Relaxed structures from a DFT study of an adlayer of CH3 on Al-terminated Al3Ti(110)

They can include metastable forms and reference structures, such as a clean host or a free molecule. Learned potentials proposed many of the starting structures, and made any amorphous part.

A slab (Al66C19H57Ti18), relaxed in rev-vdW-DF2 with the first 48 atoms held:
160
Lattice="10.842 0 0 -2.7105 12.9145 0 0 0 25" pbc="T T F"
Al 1.355 2.152 6
Al 4.066 2.152 6
Al 6.776 2.152 6
Al 9.487 2.152 6
Al -1.355 6.457 6
Al 1.355 6.457 6
Al 4.066 6.457 6
Al 6.776 6.457 6
Al -1.355 10.762 6
Al 1.355 10.762 6
Al 4.066 10.762 6
Al 6.776 10.762 6
Al 0 0 7.355
Ti 2.711 0 7.355
Al 5.421 0 7.355
Ti 8.132 0 7.355
Ti 0 4.305 7.355
Al 2.71 4.305 7.355
Ti 5.421 4.305 7.355
Al 8.132 4.305 7.355
Al 0 8.61 7.355
Ti 2.711 8.61 7.355
Al 5.421 8.61 7.355
Ti 8.131 8.61 7.355
Al 1.355 2.152 8.71
Al 4.066 2.152 8.71
Al 6.776 2.152 8.71
Al 9.487 2.152 8.71
Al -1.355 6.457 8.71
Al 1.355 6.457 8.71
Al 4.066 6.457 8.71
Al 6.776 6.457 8.71
Al -1.355 10.762 8.71
Al 1.355 10.762 8.71
Al 4.066 10.762 8.71
Al 6.776 10.762 8.71
Ti 0 0 10.066
Al 2.711 0 10.066
Ti 5.421 0 10.066
Al 8.132 0 10.066
Al 0 4.305 10.066
Ti 2.71 4.305 10.066
Al 5.421 4.305 10.066
Ti 8.132 4.305 10.066
Ti 0 8.61 10.066
Al 2.711 8.61 10.066
Ti 5.421 8.61 10.066
Al 8.131 8.61 10.066
Al 4.11 6.463 11.309
Al 1.313 2.116 11.396
Al 4.101 2.127 11.399
Al 1.388 6.425 11.441
Al 4.099 10.744 11.412
Al 6.772 10.794 11.407
Al 6.757 2.15 11.504
Al 9.448 2.183 11.457
Al 6.852 6.38 11.475
Al 9.482 6.411 11.482
Al -1.334 10.748 11.514
Al 1.359 10.734 11.456
Ti 2.732 0.026 12.748
Al 0 0.113 12.738
Ti 0.042 4.288 12.689
Ti 5.39 4.329 12.748
Al 5.483 8.309 12.739
Al -0.077 8.479 12.738
Ti 2.728 8.521 12.728
Ti 8.151 0.068 12.763
Al 2.676 3.874 12.783
Ti 8.166 8.591 12.821
Al 2.704 12.647 12.791
Al 8.131 4.255 12.865
H 6.949 10.129 13.678
Al 3.558 6.082 13.755
H 7.249 1.476 14.012
H -0.641 5.88 14.028
H 1.657 9.909 13.962
Al 4.245 2.216 14.135
H 3.572 9.859 14.072
H 1.073 5.579 14.214
Al 9.683 2.5 14.265
C 4.4 9.137 14.277
Al -1.291 11.127 14.349
H 6.177 5.56 14.412
H 5.246 9.845 14.364
C 7.59 10.307 14.574
H 8.331 9.426 14.697
C 0.197 5.982 14.792
H 2.197 0.731 14.863
C 5.204 5.826 14.91
C 1.535 9.286 14.889
Al 4.261 11.881 14.878
Al 6.889 12.238 14.947
Al 1.227 12.177 14.96
C 7.059 1.114 15.065
Al 1.326 3.2 15.053
Al 6.6 3.219 15.065
H 5.131 6.915 15.103
Al 7.115 7.463 15.112
H 0.507 9.489 15.216
H 0.481 0.73 15.281
H 8.735 5.125 15.338
Al 1.825 7.316 15.26
Al -1.143 7.522 15.273
H 4.259 8.698 15.271
H 6.021 0.937 15.373
C 1.418 1.261 15.472
H 7.011 10.08 15.491
H 0.013 5.321 15.642
H 2.221 9.697 15.649
H 7.8 1.191 15.855
H 5.088 5.32 15.874
C 8.381 5.967 15.948
C 4.134 2.404 16.161
H 7.336 5.703 16.178
C 9.626 2.64 16.314
H 4.073 3.471 16.405
C -1.121 10.882 16.36
H 1.665 1.068 16.528
H 3.263 1.926 16.607
H 9.595 3.712 16.551
H 4.983 1.998 16.717
H -1.904 10.207 16.731
C 4.259 11.085 16.716
H -0.305 2.243 16.777
C 1.632 4.107 16.823
H 2.476 4.808 16.848
H -0.184 10.542 16.801
H -1.33 11.866 16.799
H 8.803 2.185 16.874
C 6.502 8.137 16.901
H 3.436 10.387 16.912
H 5.189 10.529 16.875
C 1.506 12.322 16.933
C 6.994 12.467 16.94
H 8.829 5.923 16.952
H 5.483 8.545 16.953
C 6.723 3.617 17.052
H 3.59 6.782 17.149
C 2.608 7.278 17.101
H 5.085 0.008 17.228
H 0.765 4.637 17.249
C -0.594 7.96 17.158
H 10.573 0.129 17.279
H 7.17 8.897 17.342
H 8.816 0.039 17.363
H 7.669 4.041 17.397
H 5.912 4.259 17.431
H 0.214 8.668 17.374
H 1.614 11.336 17.405
H 7.064 11.474 17.409
H 0.613 12.794 17.364
H 1.875 3.3 17.534
H 2.749 8.31 17.462
H 4.215 11.866 17.487
H 6.611 2.65 17.573
H -0.304 6.992 17.602
H 6.524 7.278 17.595
H -1.482 8.305 17.711
H 1.957 6.769 17.823

A slab (Al66C20H60Ti18), relaxed in rev-vdW-DF2 with the first 48 atoms held:
164
Lattice="10.842 0 0 -2.7105 12.9145 0 0 0 25" pbc="T T F"
Al 1.355 2.152 6
Al 4.066 2.152 6
Al 6.776 2.152 6
Al 9.487 2.152 6
Al -1.355 6.457 6
Al 1.355 6.457 6
Al 4.066 6.457 6
Al 6.776 6.457 6
Al -1.355 10.762 6
Al 1.355 10.762 6
Al 4.066 10.762 6
Al 6.776 10.762 6
Al 0 0 7.355
Ti 2.711 0 7.355
Al 5.421 0 7.355
Ti 8.132 0 7.355
Ti 0 4.305 7.355
Al 2.71 4.305 7.355
Ti 5.421 4.305 7.355
Al 8.132 4.305 7.355
Al 0 8.61 7.355
Ti 2.711 8.61 7.355
Al 5.421 8.61 7.355
Ti 8.131 8.61 7.355
Al 1.355 2.152 8.71
Al 4.066 2.152 8.71
Al 6.776 2.152 8.71
Al 9.487 2.152 8.71
Al -1.355 6.457 8.71
Al 1.355 6.457 8.71
Al 4.066 6.457 8.71
Al 6.776 6.457 8.71
Al -1.355 10.762 8.71
Al 1.355 10.762 8.71
Al 4.066 10.762 8.71
Al 6.776 10.762 8.71
Ti 0 0 10.066
Al 2.711 0 10.066
Ti 5.421 0 10.066
Al 8.132 0 10.066
Al 0 4.305 10.066
Ti 2.71 4.305 10.066
Al 5.421 4.305 10.066
Ti 8.132 4.305 10.066
Ti 0 8.61 10.066
Al 2.711 8.61 10.066
Ti 5.421 8.61 10.066
Al 8.131 8.61 10.066
Al 1.359 2.134 11.445
Al 6.779 2.117 11.441
Al 1.364 6.426 11.446
Al 4.018 6.387 11.418
Al 6.785 6.423 11.446
Al 9.436 6.383 11.409
Al -1.369 10.748 11.38
Al 4.045 10.738 11.396
Al 9.544 2.14 11.531
Al 1.337 10.784 11.48
Al 6.75 10.783 11.468
Al 4.127 2.155 11.552
Ti 2.746 0.027 12.641
Al 2.781 4.219 12.705
Al 8.189 4.179 12.698
Al -0.147 8.271 12.704
Al 5.262 8.294 12.709
Ti 8 8.606 12.719
Ti 5.452 12.909 12.655
Ti 0.07 4.425 12.779
Ti 5.503 4.431 12.783
Ti 2.575 8.61 12.795
Al -2.671 12.815 12.806
Al 2.76 12.824 12.839
H -2.1 10.007 13.9
Al 4.992 10.72 13.9
Al -0.233 10.795 13.874
H 9.711 5.152 14.194
H 3.276 9.904 14.191
Al 4.051 1.571 14.328
Al 9.505 1.63 14.272
H 4.357 5.166 14.262
H 7.557 2.675 14.428
C 7.103 3.688 14.377
C 1.711 3.764 14.405
C 6.132 9.026 14.402
H 7.004 9.728 14.434
H 2.193 2.763 14.463
H 0.642 3.442 14.489
H 6.027 3.387 14.472
Al 1.535 6.538 14.463
Al 6.992 6.616 14.46
C 0.581 8.995 14.498
H 1.475 9.626 14.728
C -0.325 5.675 14.809
C 5.176 5.662 14.88
Al 1.685 0.245 14.952
Al 7.221 0.223 15.014
Al -1.705 8.663 14.998
H -0.94 6.56 15.062
Al 3.691 8.374 15.085
H 7.37 4.209 15.305
H 1.955 4.278 15.345
H 4.552 6.48 15.284
H 6.055 8.646 15.436
H 0.447 8.474 15.473
H 5.36 5.015 15.748
H -0.219 5.087 15.73
C 9.785 2.413 16.104
C 4.358 2.324 16.159
H -0.037 2.754 16.328
H 3.737 3.221 16.318
H 9.108 3.269 16.257
H 5.397 2.589 16.401
C 7.531 6.42 16.423
C 1.965 6.41 16.476
H 8.597 6.471 16.685
H 7.161 5.465 16.833
H 3.013 6.252 16.769
H 0.97 11.505 16.777
C 1.198 0.177 16.872
H 4.038 1.572 16.9
H 9.526 1.651 16.856
H 1.391 5.577 16.912
C -1.8 9.254 16.904
H 2.597 10.818 16.852
C 6.93 0.326 16.969
H 7.021 7.204 17.008
H 1.626 7.319 17.006
C 4.229 8.669 16.971
H -1.313 10.23 17.029
H -2.516 12.664 17.021
H 7.966 9.328 17.141
H 4.748 9.636 17.083
H 5.895 0.107 17.26
H 1.211 1.172 17.341
H 7.178 1.33 17.349
H 4.917 7.877 17.313
H 1.199 9.809 17.267
C 1.617 10.827 17.358
H -0.789 12.467 17.415
H -1.318 8.495 17.541
H 4.883 12.521 17.478
H 3.373 8.669 17.656
H 6.115 10.454 18.765
H 7.25 11.829 18.84
H 3.473 0.801 19.254
C 6.949 10.894 19.336
H -0.511 11.301 19.324
Al 1.822 11.326 19.277
H 7.203 7.348 19.565
Al 8.438 9.633 19.576
H 5.178 0.863 19.73
H 8.951 7.084 19.749
H 0.155 9.623 19.652
C 4.248 0.279 19.839
C -0.591 10.384 19.933
C 8.118 7.748 20.029
H 2.731 9.045 20.167
H 3.977 10.299 20.234
H 6.534 11.175 20.32
C 2.901 10.111 20.393
H 3.956 0.344 20.9
H -0.455 10.646 20.994
H 7.989 7.646 21.12
H 2.71 10.254 21.469
